Relaxed structures from a DFT study of the aqueous oxidation of the Si-Si bond of SiH2-Si on an edge of a ten-atom cage cut from silicon and capped with H, as on a (100) face (a cluster model of silicon) by H2O2; 3 further explicit waters, multistep oxidation

They can include metastable forms and fragments. Learned potentials proposed many of the starting structures.

The reactants' complex (24 H, 5 O and 10 Si atoms, singlet), relaxed in B3LYP-D4 in a continuum of water:
39
pbc="F F F"
Si 3.002 -2.026 -2.209
Si 2.759 -0.566 -0.386
Si 1.431 -1.6 1.251
Si -0.678 -2.114 0.36
Si -0.416 -3.558 -1.472
Si 0.895 -2.519 -3.118
Si -0.148 -0.532 -3.81
Si -0.401 0.922 -1.982
Si 1.737 1.406 -1.144
Si -1.728 -0.146 -0.369
O -0.775 3.671 0.875
O -1.61 4.409 1.796
O -3.283 2.479 2.667
O -1.404 0.691 3.694
O 0.634 2.296 2.712
H 3.665 -3.285 -1.766
H 3.867 -1.396 -3.245
H 4.101 -0.249 0.185
H 2.098 -2.849 1.717
H 1.281 -0.699 2.427
H -1.517 -2.771 1.405
H -1.753 -3.905 -2.031
H 0.237 -4.823 -1.033
H 1.055 -3.435 -4.286
H 0.673 0.12 -4.868
H -1.481 -0.845 -4.397
H -1.065 2.179 -2.434
H 1.664 2.406 -0.046
H 2.564 1.992 -2.237
H -1.98 0.755 0.783
H -3.045 -0.488 -0.977
H -0.181 3.159 1.491
H -2.274 3.723 2.088
H -3.721 2.037 1.923
H -2.673 1.8 3.036
H -1.428 -0.203 3.315
H -1.419 0.557 4.655
H -0.026 1.663 3.078
H 1.344 1.744 2.353

The products' complex (24 H, 5 O and 10 Si atoms, singlet), relaxed in B3LYP-D4 in a continuum of water:
39
pbc="F F F"
Si -3.003 -2.168 1.046
Si -0.859 -2.263 0.094
Si 0.794 -1.954 1.736
Si 0.428 -0.082 3.11
Si -1.776 -0.023 3.908
Si -3.293 -0.101 2.121
Si -2.96 1.666 0.608
Si -0.954 1.499 -0.617
Si -0.764 -0.629 -1.588
Si 0.879 1.894 1.926
O 2.674 1.725 -1.415
O 0.391 1.737 0.344
O 2.77 -0.933 -4.231
O 1.676 1.577 -3.956
O 3.522 -0.899 -1.578
H -3.181 -3.264 2.038
H -4.024 -2.344 -0.024
H -0.645 -3.607 -0.519
H 0.822 -3.168 2.599
H 2.128 -1.835 1.082
H 1.371 -0.137 4.266
H -1.972 1.219 4.706
H -2.027 -1.189 4.8
H -4.682 -0.003 2.658
H -4.056 1.636 -0.401
H -3.024 2.972 1.322
H -0.933 2.565 -1.655
H -1.912 -0.83 -2.517
H 0.497 -0.745 -2.363
H 2.335 2.177 1.888
H 0.177 3.056 2.531
H 1.934 1.765 -0.78
H 2.096 2.263 -4.496
H 2.339 -0.042 -4.226
H 2.055 -1.556 -4.432
H 2.013 1.727 -3.035
H 2.988 0.789 -1.379
H 2.94 -1.47 -1.054
H 3.237 -1.026 -2.517

An intermediate (24 H, 5 O and 10 Si atoms, singlet), relaxed in B3LYP-D4 in a continuum of water:
39
pbc="F F F"
Si 4.242 -0.291 0.15
Si 3.419 0.563 -1.872
Si 2.593 2.698 -1.373
Si 0.723 2.438 0.019
Si 1.358 1.405 2.026
Si 2.424 -0.637 1.591
Si 0.944 -2.142 0.56
Si -0.319 -1.15 -1.154
Si 1.636 -0.779 -2.624
Si -0.899 1.135 -1.076
O -2.016 -1.442 -0.087
O -2.35 -2.849 0.077
O -2.441 -0.404 2.308
O -4.444 -0.544 -0.668
O -4.626 0.53 1.58
H 5.232 0.637 0.769
H 4.936 -1.594 -0.068
H 4.545 0.685 -2.848
H 3.624 3.544 -0.706
H 2.173 3.409 -2.615
H 0.131 3.774 0.33
H 0.149 1.173 2.871
H 2.266 2.3 2.8
H 2.901 -1.224 2.88
H 1.767 -3.258 0.005
H 0.091 -2.751 1.629
H -0.922 -2.054 -2.178
H 2.267 -2.089 -3.003
H 1.237 -0.18 -3.942
H -1.002 1.629 -2.481
H -2.209 1.436 -0.431
H -2.177 -0.796 1.42
H -1.847 -3.101 0.874
H -3.703 0.179 1.984
H -1.772 0.268 2.516
H -3.5 -0.872 -0.567
H -4.428 0.097 -1.396
H -4.646 0.114 0.605
H -5.355 0.141 2.095
